Relaxed structures: Zn(0001) on VC(001) (rock salt structure)

The metal film is strained to fit the substrate, and the learned potential PET-MAD placed it. DFT then relaxed the substrate's upper half and the film's two nearest planes, with the rest of the film rigid.

The substrate's slab alone (40 C and 40 V atoms), relaxed in r2SCAN+rVV10:
80
Lattice="2.9262 8.7786 0 -8.7786 2.9262 0 0 0 27.523" pbc="T T F"
C -4.39 1.463 5.5
C -1.464 1.463 5.5
C -7.316 4.389 5.5
C -4.39 4.389 5.5
C -1.464 4.389 5.5
C 1.462 4.389 5.5
C -4.39 7.315 5.5
C -1.464 7.315 5.5
C 1.462 7.315 5.5
C -4.39 10.241 5.5
V 0 0 5.676
V -5.853 2.926 5.676
V -2.927 2.926 5.676
V 0 2.926 5.676
V -5.853 5.852 5.676
V -2.927 5.852 5.676
V 0 5.852 5.676
V -5.853 8.778 5.676
V -2.927 8.778 5.676
V 0 8.778 5.676
C 0 0 7.616
V -4.389 1.463 7.616
V -1.463 1.463 7.616
C -5.852 2.926 7.616
C -2.926 2.926 7.616
C 0 2.926 7.616
V -7.316 4.389 7.616
V -4.389 4.389 7.616
V -1.463 4.389 7.616
V 1.463 4.389 7.616
C -5.852 5.852 7.616
C -2.926 5.853 7.616
C 0 5.853 7.616
V -4.389 7.316 7.616
V -1.463 7.316 7.616
V 1.463 7.316 7.616
C -5.852 8.779 7.616
C -2.926 8.779 7.616
C 0 8.779 7.616
V -4.389 10.242 7.616
V 0.001 0.001 9.633
V -5.852 2.927 9.633
V -2.926 2.927 9.633
V 0.001 2.927 9.633
V -5.852 5.853 9.633
V -2.926 5.853 9.633
V 0.001 5.853 9.633
V -5.852 8.779 9.633
V -2.926 8.779 9.633
V 0.001 8.779 9.633
C -4.389 1.464 9.716
C -1.462 1.464 9.716
C -7.315 4.39 9.716
C -4.389 4.39 9.716
C -1.463 4.39 9.716
C 1.464 4.39 9.716
C -4.389 7.316 9.716
C -1.463 7.316 9.716
C 1.464 7.316 9.716
C -4.389 10.242 9.716
V -4.389 1.464 11.628
V -1.462 1.464 11.628
V -7.315 4.39 11.628
V -4.389 4.39 11.628
V -1.462 4.39 11.628
V 1.464 4.39 11.628
V -4.389 7.316 11.628
V -1.462 7.316 11.628
V 1.464 7.316 11.628
V -4.389 10.242 11.628
C 0.001 0.001 11.796
C -5.852 2.927 11.796
C -2.926 2.927 11.796
C 0.001 2.927 11.796
C -5.852 5.853 11.796
C -2.926 5.853 11.796
C 0.001 5.853 11.796
C -5.852 8.779 11.796
C -2.926 8.779 11.796
C 0.001 8.779 11.796

The strained film alone (60 Zn atoms), relaxed in r2SCAN+rVV10:
60
Lattice="2.9262 8.7786 0 -8.7786 2.9262 0 0 0 27.523" pbc="T T F"
Zn -1.336 0.83 14.013
Zn 0.029 2.976 14.013
Zn -2.507 3.171 14.013
Zn -5.043 3.366 14.014
Zn -7.579 3.561 14.013
Zn 1.395 5.122 14.014
Zn -1.141 5.317 14.013
Zn -3.677 5.512 14.013
Zn -6.213 5.707 14.014
Zn 0.224 7.462 14.013
Zn -2.312 7.658 14.014
Zn -4.848 7.853 14.013
Zn -0.946 9.803 14.013
Zn -3.482 9.999 14.013
Zn -6.018 10.194 14.013
Zn -0.014 1.489 16.448
Zn -2.55 1.684 16.447
Zn -5.087 1.879 16.448
Zn -1.185 3.83 16.448
Zn -3.721 4.025 16.448
Zn -6.257 4.22 16.448
Zn 0.181 5.976 16.448
Zn -2.355 6.171 16.447
Zn -4.891 6.366 16.448
Zn -7.428 6.561 16.448
Zn 1.546 8.122 16.448
Zn -0.99 8.317 16.448
Zn -3.526 8.512 16.447
Zn -6.062 8.707 16.447
Zn -4.696 10.853 16.448
Zn -1.317 0.839 18.838
Zn 0.049 2.984 18.838
Zn -2.488 3.179 18.838
Zn -5.024 3.375 18.838
Zn -7.56 3.57 18.838
Zn 1.414 5.13 18.838
Zn -1.122 5.325 18.838
Zn -3.658 5.52 18.838
Zn -6.194 5.716 18.838
Zn 0.244 7.471 18.838
Zn -2.292 7.666 18.838
Zn -4.829 7.861 18.838
Zn -0.927 9.812 18.838
Zn -3.463 10.007 18.838
Zn -5.999 10.202 18.838
Zn -0.017 1.489 21.209
Zn -2.553 1.684 21.209
Zn -5.089 1.879 21.209
Zn -1.187 3.83 21.209
Zn -3.723 4.025 21.209
Zn -6.259 4.22 21.209
Zn 0.179 5.976 21.209
Zn -2.357 6.171 21.209
Zn -4.894 6.366 21.209
Zn -7.43 6.561 21.209
Zn 1.544 8.121 21.209
Zn -0.992 8.317 21.209
Zn -3.528 8.512 21.209
Zn -6.064 8.707 21.209
Zn -4.699 10.853 21.209
